Relaxed crystal structures

AlB2 (R-3m), relaxed in r2SCAN:
{"group": "R-3m", "cell": {"a": 2.995, "c": 20.944}, "sites": [["Al", "6c", 0, 0, 0.0791], ["B", "6c", 0, 0, 0.3364], ["B", "6c", 0, 0, 0.1773]]}
